Relaxed structures: In0.1875Ga0.8125Sb/In0.0625Al0.75Ga0.1875Sb on In0.125Al0.875Sb(001)

Each layer is strained to the substrate's lattice, and an alloy is one quasirandom cell.

Bulk In0.0625Al0.75Ga0.1875Sb, strained in its (001) plane (12 Al, 3 Ga, 1 In and 16 Sb atoms), relaxed in r2SCAN+rVV10:
32
Lattice="8.7823 0 0 0 8.7823 0 0 0 12.2892" pbc="T T T"
Al -0.001 0.004 0.767
Ga 4.394 0.003 0.776
Al 4.392 4.388 0.774
Al 8.781 4.388 0.767
Sb 2.203 0 2.297
Sb 6.58 0.009 2.304
Sb 2.206 4.391 2.288
Sb 6.575 4.385 2.293
Al 2.214 2.203 3.818
Ga 6.565 2.204 3.819
Al 2.215 6.579 3.821
Al 6.567 6.58 3.823
Sb 8.773 2.274 5.294
Sb 0 6.505 5.3
Sb 4.398 2.19 5.377
Sb 4.391 6.595 5.385
Ga 4.395 0.003 6.908
In 8.78 0.001 6.909
Al 4.395 4.391 6.914
Al 8.779 4.388 6.91
Sb 2.197 4.388 8.448
Sb 2.286 0 8.509
Sb 6.498 -0.001 8.513
Sb 6.585 4.391 8.453
Al 2.213 2.205 10.004
Al 6.57 2.206 10.005
Al 2.213 6.575 10.005
Al 6.57 6.576 10.006
Sb 0.001 2.193 11.516
Sb 4.391 2.198 11.548
Sb 8.781 6.59 11.52
Sb 4.393 6.584 11.552

A superlattice of the two layers (18 Al, 25 Ga, 5 In and 48 Sb atoms), relaxed in r2SCAN:
96
Lattice="8.7823 0 0 0 8.7823 0 0 0 36.9456" pbc="T T T"
Ga 4.395 0.003 0.738
Ga 4.394 4.389 0.736
In 8.78 0.001 0.786
Ga 8.779 4.388 0.774
Sb 2.222 4.387 2.274
Sb 6.56 4.391 2.279
Sb 2.31 0.002 2.353
Sb 6.473 0 2.358
Ga 2.255 2.212 3.824
Ga 6.528 2.213 3.825
Ga 2.255 6.569 3.82
Ga 6.528 6.569 3.825
Sb 0.001 2.195 5.228
Sb 0.001 6.587 5.226
Sb 4.391 2.209 5.429
Sb 4.39 6.573 5.428
In 0.001 -0.001 6.943
In 0.001 4.391 6.942
Ga 4.391 4.391 6.948
Ga 4.391 0 6.956
Sb 2.298 4.391 8.547
Sb 6.485 4.391 8.547
Sb 2.283 0 8.571
Sb 6.499 0 8.571
Ga 2.249 2.211 10.067
Ga 6.533 2.211 10.067
Ga 2.25 6.571 10.067
Ga 6.533 6.571 10.066
Sb 0 2.281 11.498
Sb 0 6.501 11.497
Sb 4.391 2.196 11.654
Sb 4.391 6.587 11.653
In 0 -0.001 13.112
Ga 0 4.391 13.109
Ga 4.391 0 13.168
Ga 4.391 4.392 13.165
Sb 6.515 0 14.738
Sb 2.186 4.392 14.665
Sb 6.596 4.392 14.663
Sb 2.268 8.781 14.74
Ga 2.206 2.21 16.21
Ga 6.577 2.21 16.209
Ga 2.205 6.572 16.216
Ga 6.577 6.572 16.211
Sb 0 2.198 17.716
Sb 4.391 2.203 17.733
Sb 4.395 6.58 17.739
Sb 8.779 6.586 17.723
Ga 4.394 0.004 19.246
Al 8.781 0.004 19.247
Al 4.393 4.388 19.256
Al 8.78 4.388 19.252
Sb 2.204 0 20.777
Sb 6.579 0.008 20.785
Sb 2.207 4.392 20.772
Sb 6.574 4.385 20.779
Al 2.214 2.202 22.304
Ga 6.566 2.203 22.308
Al 2.215 6.58 22.307
Al 6.567 6.581 22.31
Sb 8.775 2.274 23.786
Sb 0 6.505 23.791
Sb 4.397 2.19 23.868
Sb 4.391 6.594 23.874
Ga 4.394 0.003 25.402
In 8.78 0.001 25.405
Al 4.394 4.391 25.407
Al 8.779 4.389 25.404
Sb 2.198 4.389 26.946
Sb 6.584 4.391 26.95
Sb 2.286 0 27.009
Sb 6.497 -0.001 27.012
Al 2.214 2.205 28.505
Al 6.569 2.206 28.506
Al 2.214 6.575 28.506
Al 6.569 6.576 28.507
Sb 0 2.193 30.017
Sb 8.78 6.59 30.021
Sb 4.391 2.198 30.054
Sb 4.393 6.584 30.058
Ga 4.394 0.003 31.578
Al 8.781 0.003 31.561
Al 4.392 4.388 31.572
Al 8.78 4.389 31.556
Sb 2.197 0 33.1
Sb 6.586 0.009 33.107
Sb 2.201 4.392 33.08
Sb 6.58 4.386 33.087
Al 2.206 2.21 34.618
Ga 6.572 2.211 34.623
Al 2.208 6.574 34.622
Al 6.574 6.574 34.624
Sb 8.774 2.278 36.113
Sb 0 6.502 36.118
Sb 4.397 2.197 36.162
Sb 4.391 6.587 36.169
